Relaxed structures: Fm-3m LaH2(111) on Pnma NiSi(001)

5 cells of LaH2(111) on 4 of NiSi(001), with [1-21] along [010]; the film is strained by +2.3% and −3.8% in the plane and +0.4% along its normal. The learned potential PET-MAD placed the film on the substrate, for up to three pairs of terminations. DFT then relaxed up to 6 Å on each side of the interface, with the rest of the substrate held and the rest of the film rigid, and the same atoms of each slab alone.

The interface (40 H, 20 La, 40 Ni and 40 Si atoms), relaxed in r2SCAN+rVV10:
140
Lattice="-6.657 0 0 -3.3285 -10.218 0 0 0 40.32" pbc="T T F"
Si -7.488 -9.282 7.447
Si -4.159 -9.282 7.447
Si -7.488 -4.173 7.447
Si -4.159 -4.173 7.447
Ni -9.154 -7.796 7.863
Ni -5.825 -7.796 7.863
Ni -5.825 -2.687 7.863
Ni -2.497 -2.687 7.863
Ni -5.824 -5.196 8.526
Ni -2.496 -5.196 8.526
Ni -5.824 -0.087 8.526
Ni -2.496 -0.087 8.526
Si -7.489 -6.755 9.001
Si -4.161 -6.755 9.001
Si -4.161 -1.646 9.001
Si -0.832 -1.646 9.001
Si -9.153 -8.606 10.018
Si -5.825 -8.606 10.018
Si -5.825 -3.497 10.018
Si -2.496 -3.497 10.018
Ni -7.49 -10.194 10.573
Ni -4.161 -10.194 10.573
Ni -7.489 -5.085 10.573
Ni -4.161 -5.085 10.573
Ni -7.489 -7.619 11.234
Ni -4.161 -7.619 11.234
Ni -4.161 -2.51 11.234
Ni -0.832 -2.51 11.234
Si -5.824 -6.025 11.831
Si -2.496 -6.025 11.831
Si -5.824 -0.916 11.831
Si -2.496 -0.916 11.831
Si -7.489 -9.304 12.745
Si -4.161 -9.304 12.745
Si -7.489 -4.195 12.745
Si -4.161 -4.195 12.745
Ni -9.153 -7.705 13.334
Ni -5.825 -7.705 13.334
Ni -5.825 -2.595 13.334
Ni -2.496 -2.595 13.334
Ni -5.825 -5.15 14.016
Ni -2.496 -5.15 14.016
Ni -5.825 -0.041 14.016
Ni -2.496 -0.041 14.016
Si -7.489 -6.749 14.605
Si -4.161 -6.749 14.605
Si -4.161 -1.64 14.605
Si -0.832 -1.64 14.605
Si -9.13 -8.572 15.536
Si -5.838 -8.599 15.549
Si -5.822 -3.479 15.528
Si -2.497 -3.485 15.545
Ni -7.523 -10.183 16.136
Ni -4.104 -10.186 16.074
Ni -7.46 -5.083 16.108
Ni -4.165 -5.083 16.15
Ni -4.159 -7.62 16.77
Ni -4.173 -2.535 16.773
Ni -0.824 -2.497 16.766
Ni -7.475 -7.67 16.859
Si -2.504 -0.918 17.309
Si -5.822 -6.066 17.441
Si -2.471 -6.071 17.353
Si -5.796 -0.931 17.458
Si -4.134 -9.353 18.217
Si -7.444 -4.015 18.348
Si -4.158 -4.281 18.441
Si -7.506 -9.175 18.657
Ni -2.686 -2.607 18.834
Ni -2.695 -7.716 18.949
Ni -5.625 -2.594 18.987
Ni -5.55 -7.708 19.054
Ni -2.347 -0.117 19.439
Ni -2.238 -5.225 19.469
Ni -6.011 -5.178 19.574
Ni -6.049 -0.122 19.656
Si -7.479 -6.971 20.04
Si -0.94 -1.846 20.038
Si -4.144 -1.263 20.092
Si -4.106 -6.257 20.158
H -3.811 -1.741 21.698
H -3.853 -6.186 21.797
La -2.654 -3.909 21.998
La -9.272 -8.218 22.189
La -5.903 -9.977 22.267
La -6.1 -6.092 22.486
La -6.015 -1.989 22.451
H -4.808 -7.982 23.1
H -8.473 -6.044 23.054
H -4.801 -4.005 23.067
H -1.736 -1.891 23.119
H -4.782 -0.005 23.098
H -7.198 -4.011 23.163
H -3.731 -10.105 23.361
H -7.11 -8.124 23.448
H -2.761 -4.027 24.628
H -6.071 -10.181 24.748
H -2.759 -8.086 24.688
H -6.061 -1.981 24.844
H -6.063 -6.038 24.883
La -8.346 -10.129 25.545
La -8.388 -6.053 25.541
La -5.019 -8.117 25.561
La -4.982 -4.014 25.582
La -1.72 -1.996 25.557
H -3.972 -10.149 26.344
H -7.301 -8.105 26.344
H -3.972 -6.061 26.344
H -7.301 -4.018 26.344
H -3.972 -1.974 26.344
H -8.35 -10.149 27.964
H -5.021 -8.105 27.964
H -8.35 -6.062 27.964
H -5.021 -4.018 27.964
H -1.693 -1.974 27.964
La -3.965 -10.15 28.795
La -7.293 -8.106 28.795
La -3.965 -6.063 28.795
La -7.293 -4.019 28.795
La -3.965 -1.976 28.795
H -6.229 -10.146 29.657
H -2.901 -8.103 29.657
H -6.229 -6.059 29.657
H -2.901 -4.016 29.657
H -6.229 -1.972 29.657
H -3.988 -10.15 31.256
H -7.317 -8.107 31.256
H -3.988 -6.063 31.256
H -7.317 -4.019 31.256
H -3.988 -1.976 31.256
La -6.248 -10.15 32.001
La -2.919 -8.106 32.001
La -6.248 -6.063 32.001
La -2.919 -4.019 32.001
La -6.248 -1.976 32.001
H -8.507 -10.146 32.916
H -5.179 -8.102 32.916
H -8.507 -6.059 32.916
H -5.179 -4.015 32.916
H -1.85 -1.971 32.916

The strained slab of Fm-3m LaH2(111) alone (40 H and 20 La atoms), relaxed in r2SCAN+rVV10:
60
Lattice="-6.657 0 0 -3.3285 -10.218 0 0 0 25.6" pbc="T T F"
H -3.741 -10.174 7.042
H -7.069 -8.13 7.042
H -3.741 -6.087 7.042
H -7.069 -4.043 7.042
H -3.741 -2 7.042
La -6.007 -10.175 7.982
La -2.678 -8.131 7.982
La -6.007 -6.088 7.982
La -2.678 -4.044 7.982
La -6.007 -2 7.982
H -8.28 -10.175 8.702
H -4.951 -8.131 8.702
H -8.28 -6.087 8.702
H -4.951 -4.044 8.702
H -1.623 -2 8.702
H -6.029 -10.172 10.312
H -2.701 -8.128 10.312
H -6.029 -6.085 10.312
H -2.701 -4.041 10.312
H -6.029 -1.998 10.312
La -8.301 -10.172 11.153
La -4.973 -8.129 11.153
La -8.301 -6.085 11.153
La -4.973 -4.041 11.153
La -1.644 -1.998 11.153
H -3.918 -10.171 11.983
H -7.246 -8.128 11.983
H -3.918 -6.084 11.983
H -7.246 -4.041 11.983
H -3.918 -1.997 11.983
H -8.295 -10.172 13.604
H -4.966 -8.128 13.604
H -8.295 -6.085 13.604
H -4.966 -4.041 13.604
H -1.638 -1.997 13.604
La -3.91 -10.173 14.435
La -7.239 -8.129 14.435
La -3.91 -6.086 14.435
La -7.239 -4.042 14.435
La -3.91 -1.999 14.435
H -6.175 -10.169 15.297
H -2.846 -8.126 15.297
H -6.175 -6.082 15.297
H -2.846 -4.038 15.297
H -6.175 -1.995 15.297
H -3.934 -10.173 16.896
H -7.262 -8.13 16.896
H -3.934 -6.086 16.896
H -7.262 -4.042 16.896
H -3.934 -1.999 16.896
La -6.193 -10.173 17.641
La -2.865 -8.129 17.641
La -6.193 -6.086 17.641
La -2.865 -4.042 17.641
La -6.193 -1.998 17.641
H -8.453 -10.169 18.555
H -5.124 -8.125 18.555
H -8.453 -6.081 18.555
H -5.124 -4.038 18.555
H -1.796 -1.994 18.555
